Relaxed structures: Fd-3m TiW(100) [bcc (100)] on F-43m GaN(100)

1 cell of TiW(100) on 2 of GaN(100), with [01-1] along [001]; the film is strained by +0.3% and +0.3% in the plane and −0.4% along its normal. The learned potential PET-MAD placed the film on the substrate, for up to three pairs of terminations. DFT then relaxed up to 6 Å on each side of the interface, with the rest of the substrate held and the rest of the film rigid, and the same atoms of each slab alone.

The interface (18 Ga, 18 N, 8 Ti and 8 W atoms), relaxed in r2SCAN+rVV10:
52
Lattice="3.1795 3.1795 0 -3.1795 3.1795 0 0 0 46.08" pbc="T T F"
N -0.064 1.591 6.87
Ga 0.005 0.264 8.081
Ga 0.005 2.916 8.086
N -1.59 3.185 9.188
N 1.591 3.177 9.189
Ga -1.572 4.77 10.326
Ga 1.573 4.77 10.322
N 0 1.59 11.429
N 0.001 4.77 11.443
Ga 0 0 12.563
Ga 0 3.179 12.563
N -1.59 3.18 13.687
N 1.59 3.18 13.687
Ga -1.59 1.59 14.811
Ga 1.59 1.59 14.811
N 0 1.59 15.936
N 0 4.769 15.936
Ga 0 0 17.06
Ga 0 3.179 17.06
N -1.59 3.18 18.184
N 1.59 3.18 18.184
Ga -1.59 1.59 19.308
Ga 1.59 1.59 19.308
N 0 1.59 20.432
N 0 4.769 20.432
Ga 0.009 3.179 21.554
Ga 3.174 3.183 21.551
N -1.59 3.188 22.658
N 1.594 3.188 22.689
Ga -1.595 1.626 23.796
Ga -1.581 4.754 23.797
N 0.008 1.63 24.889
N 0.004 4.769 24.951
Ga 2.848 3.243 25.938
Ga 0.217 3.185 26.18
N -2.758 3.351 27.753
Ti -1.327 4.935 28.031
W -1.278 1.857 28.197
W 0.289 3.331 29.68
Ti -2.896 3.343 29.783
Ti -1.282 1.747 31.261
W -1.294 4.931 31.273
W -2.869 3.339 32.87
Ti 0.308 3.34 32.864
W -1.277 1.749 34.407
Ti -1.278 4.928 34.408
Ti -2.869 3.339 36.009
W 0.312 3.337 35.972
Ti -1.278 1.746 37.596
W -1.278 4.927 37.577
W -2.865 3.341 38.921
Ti 0.309 3.336 39.166

The strained slab of Fd-3m TiW(100) [bcc (100)] alone (8 Ti and 8 W atoms), relaxed in r2SCAN+rVV10:
16
Lattice="3.1795 3.1795 0 -3.1795 3.1795 0 0 0 25.6" pbc="T T F"
Ti -1.286 4.988 7.324
W -1.286 1.809 7.577
Ti -2.876 3.399 8.82
W 0.304 3.399 8.884
Ti -1.286 1.809 10.419
W -1.286 4.989 10.434
Ti 0.304 3.4 12.042
W -2.876 3.399 12.051
W -1.286 1.81 13.582
Ti -1.286 4.989 13.582
W 0.304 3.398 15.147
Ti -2.877 3.4 15.184
Ti -1.287 1.808 16.771
W -1.286 4.988 16.752
W -2.873 3.402 18.096
Ti 0.3 3.397 18.34

The interface (18 Ga, 18 N, 8 Ti and 8 W atoms), relaxed in r2SCAN+rVV10:
52
Lattice="3.1795 3.1795 0 -3.1795 3.1795 0 0 0 44.8" pbc="T T F"
Ga -1.588 4.769 6.61
N -0.079 1.592 7.171
N 0.078 4.771 7.178
Ga -0.001 0.003 8.304
Ga 0.001 3.18 8.304
N -1.589 3.177 9.432
N 1.59 3.185 9.433
Ga -1.589 1.591 10.554
Ga 1.59 1.591 10.553
N 0 1.59 11.673
N 0 4.769 11.673
Ga 0 0 12.797
Ga 0 3.179 12.797
N -1.59 3.18 13.921
N 1.59 3.18 13.921
Ga -1.59 1.59 15.045
Ga 1.59 1.59 15.045
N 0 1.59 16.169
N 0 4.769 16.169
Ga 0 0 17.294
Ga 0 3.179 17.294
N -1.59 3.18 18.418
N 1.59 3.18 18.418
Ga -1.59 1.59 19.542
Ga 1.59 1.59 19.542
N -0.001 1.591 20.659
N -0.001 4.768 20.661
Ga 0.009 3.178 21.782
Ga 3.16 3.18 21.779
N -1.6 3.178 22.874
N 1.588 3.18 22.921
Ga -1.602 1.637 24.029
Ga -1.587 4.72 24.026
N -0.024 1.599 25.149
N -0.023 4.75 25.172
Ga 0.685 3.174 25.989
Ti -0.585 1.337 27.057
W -0.634 4.943 27.251
Ti 0.845 3.176 28.718
W -2.236 3.175 28.767
W -0.682 1.584 30.312
Ti -0.682 4.77 30.32
Ti -2.28 3.18 31.915
W 0.895 3.179 31.927
Ti -0.69 1.595 33.474
W -0.689 4.775 33.474
W -2.279 3.184 35.039
Ti 0.899 3.186 35.076
W -0.689 1.594 36.644
Ti -0.69 4.773 36.663
W 0.903 3.188 37.988
Ti -2.283 3.182 38.233
